Relaxed surfaces of Ni6BSi2 (P-62m)

Miller indices refer to the conventional cell with roughly a = 6.1 Å, c = 2.9 Å. A slab's termination, or an adsorbate's site, needn't be the most stable one. Unless it was free, the lattice is the bulk crystal's, which may come from another functional.

A (11-21) slab (5 B, 30 Ni and 10 Si atoms), relaxed in r2SCAN with the first 15 atoms held:
45
Lattice="6.6938 0 0 -1.5658 6.5081 0 0 0 23.2963" pbc="T T F"
Ni 2.853 0.313 9.881
Ni -0.363 2.847 9.881
Si 5.128 0.845 10.109
Si -0.378 5.183 10.109
Ni 1.7 2.158 11.121
B 2.968 3.767 11.142
Ni 0.1 0.127 11.599
Ni 4.911 4.152 11.669
Ni 2.888 5.746 11.669
Ni 4.041 1.82 11.946
Ni 0.824 4.354 11.946
Si 2.375 0.182 12.175
Si -0.378 2.351 12.175
Ni 2.888 3.665 13.187
B 4.156 5.274 13.208
B 0.542 0.688 7.191
Ni 4.463 5.664 7.172
Ni 2.48 1.186 7.58
Ni 0.573 2.688 7.58
Ni 2.88 3.656 7.59
Ni 5.164 1.32 7.858
Si 5.155 3.617 7.876
Ni 0.075 5.33 7.858
Si 2.311 5.858 7.876
Ni 0.519 0.659 9.143
B 1.798 2.282 9.104
Ni 4.042 5.129 9.533
Ni 3.749 2.645 9.605
Ni 1.695 4.264 9.605
Ni 1.312 1.665 13.622
Ni 5.666 0.744 13.761
Ni -0.602 5.683 13.761
Ni 5.251 3.346 13.964
Ni 2.025 5.888 13.964
Si 3.566 1.719 14.285
Si 0.837 3.869 14.285
Ni 4.006 5.084 15.264
B 0.138 0.175 15.437
Ni 2.083 0.572 15.7
Ni 0.069 2.159 15.7
Ni 2.439 3.095 15.792
Ni 4.701 0.77 16.005
Ni -0.351 4.751 16.005
Si 4.736 3.076 16.248
Si 1.882 5.324 16.248

A (20-21) slab (12 B, 72 Ni and 24 Si atoms), relaxed in r2SCAN:
108
Lattice="6.0711 0 0 0 15.419 0 0 0 25.516" pbc="T T F"
Ni 1.471 0.127 7.244
Si 3.044 3.127 7.621
Ni 4.134 5.159 7.649
Si 0.053 10.935 7.698
Ni 1.081 12.979 7.682
B 5.928 0.95 8.024
Ni 5.367 2.888 8.019
Ni 2.221 6.79 7.962
Ni 0.736 8.715 7.996
Ni 3.72 0.967 8.07
Si 0.007 6.417 8.11
B 2.844 8.647 8.056
Ni 2.314 10.63 8.09
Si 3.049 14.097 8.074
Ni 5.315 14.523 8.055
Ni 1.249 4.457 8.304
Ni 4.306 12.161 8.445
Ni 4.483 9.693 8.736
Ni 1.463 2.019 8.866
Ni 4.224 7.31 9.192
Si 3.039 5.279 9.526
Ni 1.242 14.987 9.548
Si 6.063 12.992 9.626
Ni 5.324 1.123 9.923
B 6.04 3.037 9.872
Ni 3.75 3.053 9.894
Ni 5.367 4.98 9.871
Ni 2.325 8.892 9.937
B 3.202 10.775 9.88
Ni 2.298 12.597 9.872
Ni 0.564 10.692 10.009
Si 6.05 8.44 10.064
Si 3.023 0.877 10.26
Ni 1.244 6.488 10.326
Ni 4.101 14.257 10.261
Ni 1.504 4.022 10.74
Ni 4.531 11.883 10.952
Ni 4.348 9.414 11.299
Ni 1.139 1.653 11.389
Si 3.067 7.396 11.457
Si 6.06 15.022 11.488
Ni 5.311 6.987 11.715
Ni 2.324 10.898 11.742
Ni 5.34 3.263 11.792
B 0.126 5.138 11.75
Ni 3.633 5.126 11.752
Ni 0.754 12.855 11.82
B 2.944 12.852 11.835
Ni 2.297 14.804 11.916
Si 3.05 2.865 12.08
Ni 1.068 8.64 12.114
Si 6.071 10.714 12.249
Ni 4.287 0.865 12.297
Ni 4.528 13.815 12.72
Ni 1.492 6.266 12.796
Ni 1.252 3.797 13.219
Si 3.035 9.366 13.267
Si 0.015 1.796 13.436
Ni 4.103 11.44 13.402
Ni 5.333 5.277 13.6
Ni 2.305 1.399 13.724
Ni 3.789 7.226 13.696
B 5.98 7.229 13.681
Ni 5.359 9.182 13.774
Ni 2.275 13.094 13.801
B 3.161 14.943 13.766
Ni 0.598 14.954 13.764
Si 3.024 5.059 14.028
Ni 4.174 3.009 14.128
Si 0.031 12.685 14.059
Ni 1.313 10.667 14.217
Ni 1.495 8.198 14.564
Ni 4.54 0.64 14.776
Ni 4.279 13.592 15.19
Si 6.059 3.785 15.256
Ni 1.065 5.824 15.255
Ni 3.599 9.389 15.507
Si 3.014 11.641 15.452
Ni 0.715 1.608 15.623
B 3.004 1.625 15.644
Ni 2.288 3.539 15.593
Ni 5.334 7.484 15.644
B 0.166 9.306 15.636
Ni 5.36 11.188 15.579
Ni 2.331 15.101 15.645
Si 3.028 7.089 15.89
Ni 4.277 5.094 15.968
Si 0.003 14.802 15.99
Ni 1.189 12.771 16.324
Ni 4.498 2.643 16.65
Ni 1.448 10.388 16.78
Ni 1.271 7.92 17.071
Ni 4.284 0.205 17.212
Ni 0.685 3.695 17.446
Si 0.014 5.984 17.442
Ni 5.349 9.45 17.426
Si 3.042 13.664 17.406
Ni 2.331 1.774 17.497
B 2.892 3.711 17.492
Ni 2.279 5.558 17.461
Ni 3.772 11.366 17.52
B 5.88 11.434 17.46
Ni 5.257 13.291 17.554
Ni 4.117 7.102 17.835
Si 3.089 9.146 17.818
Si 0.009 1.535 17.895
Ni 1.099 14.922 17.867
Ni 4.507 4.535 18.273

A (10-10) slab (3 B, 18 Ni and 6 Si atoms), relaxed in r2SCAN:
27
Lattice="2.8192 0 0 0 6.0711 0 0 0 28.5906" pbc="T T F"
Ni 1.41 1.757 7.115
Si 0 6.06 7.237
Ni 0 3.77 7.753
B 1.41 3.042 9.011
Ni 1.41 5.403 9.01
Ni 0 1.566 9.068
Ni 0 3.797 10.326
Si 0 0.009 10.782
Ni 1.41 1.87 11.096
Ni 1.41 4.9 12.244
Si 0 3.046 12.544
Ni 0 0.752 13.007
B 1.41 0.012 14.295
Ni 1.41 2.374 14.295
Ni 0 4.593 14.295
Ni 0 0.752 15.583
Si 0 3.046 16.047
Ni 1.41 4.9 16.346
Ni 1.41 1.87 17.495
Si 0 0.009 17.808
Ni 0 3.797 18.264
Ni 0 1.566 19.522
B 1.41 3.042 19.579
Ni 1.41 5.403 19.581
Ni 0 3.77 20.838
Si 0 6.06 21.353
Ni 1.41 1.757 21.476

A (11-20) slab (4 B, 24 Ni and 8 Si atoms), relaxed in r2SCAN with the first 15 atoms held:
36
Lattice="2.8192 0 0 0 10.5155 0 0 0 25.3182" pbc="T T F"
B 1.41 0 10.769
Si 0 3.505 10.769
Si 0 7.01 10.769
Ni 1.41 5.258 11.441
Ni 1.41 2.048 11.952
Ni 1.41 8.468 11.952
Ni 0 0 12.257
Ni 0 3.969 13.061
Ni 0 6.546 13.061
Si 0 1.753 13.805
B 1.41 5.258 13.805
Si 0 8.763 13.805
Ni 1.41 0 14.476
Ni 1.41 3.21 14.987
Ni 1.41 7.305 14.987
Ni 0 4 7.082
Ni 0 6.515 7.082
Si 0 1.779 7.681
B 1.41 5.258 7.734
Si 0 8.737 7.681
Ni 1.41 0 8.274
Ni 1.41 3.199 8.936
Ni 1.41 7.316 8.936
Ni 0 5.258 9.26
Ni 0 1.266 10
Ni 0 9.249 10
Ni 0 5.258 15.283
Ni 0 1.295 16.051
Ni 0 9.221 16.051
B 1.41 0 16.834
Si 0 3.508 16.925
Si 0 7.007 16.925
Ni 1.41 5.258 17.458
Ni 1.41 2.026 17.902
Ni 1.41 8.489 17.902
Ni 0 0 18.219

A (21-31) slab (7 B, 42 Ni and 14 Si atoms), relaxed in r2SCAN with the first 22 atoms held:
63
Lattice="6.6938 0 0 -0.3784 8.2769 0 0 0 25.0792" pbc="T T F"
Si 0.809 8.025 10.509
Ni 1.7 3.373 10.62
Ni 4.911 5.441 10.653
Ni 0.824 5.706 10.871
Ni 4.041 3.252 11.504
Ni 0.1 1.526 11.589
Si 6.315 3.824 11.592
Ni 4.453 0.683 11.879
B 4.156 6.912 11.863
Si 2.375 1.723 12.134
Ni 2.888 5.348 12.245
Ni 6.099 7.415 12.277
Ni 2.011 7.681 12.495
Ni 5.228 5.227 13.128
Ni 1.287 3.501 13.214
Si 0.809 5.799 13.216
B 5.722 0.61 13.487
Ni 5.641 2.658 13.503
Si 3.562 3.698 13.758
Ni 0.971 1.113 13.901
Ni 4.075 7.323 13.869
Ni 3.577 1.379 14.12
Ni 0.431 2.916 7.121
B 0.54 0.925 7.211
Si 5.079 4.016 7.317
Ni 2.473 1.607 7.493
Ni 5.622 7.729 7.468
Ni 5.098 1.704 7.745
Si 3.483 8.056 8.144
Ni 4.13 5.822 8.344
Ni 1.234 7.679 8.274
B 1.697 3.047 8.646
Ni 1.76 5.06 8.641
Si 6.369 6.023 8.735
Ni 3.651 3.45 8.977
Ni 0.511 1.452 9.115
Ni 6.354 3.782 9.28
Ni 2.907 1.24 9.89
Ni 5.224 7.835 9.942
Si 5.115 1.873 9.989
B 2.985 4.933 10.236
Ni 2.89 6.976 10.213
Ni 2.454 5.504 14.841
Ni -0.254 7.183 14.77
Si 2.008 7.805 14.915
Ni 0.127 4.614 15.102
B 0.172 2.562 15.162
Ni 5.618 0.967 15.428
Si 4.738 5.64 15.359
Ni 2.131 3.082 15.494
Ni 4.755 3.283 15.765
Ni 1.16 0.929 16.437
Si 3.42 1.305 16.446
Ni 3.743 7.383 16.522
Ni 1.31 6.611 16.749
B 1.409 4.617 16.767
Ni 0.187 3.073 17.121
Ni 3.338 5.029 17.085
Si 5.968 7.648 17.125
Ni 5.92 5.347 17.254
Ni 5.183 1.315 17.766
Ni 2.613 2.844 17.803
Si 4.785 3.546 18.102
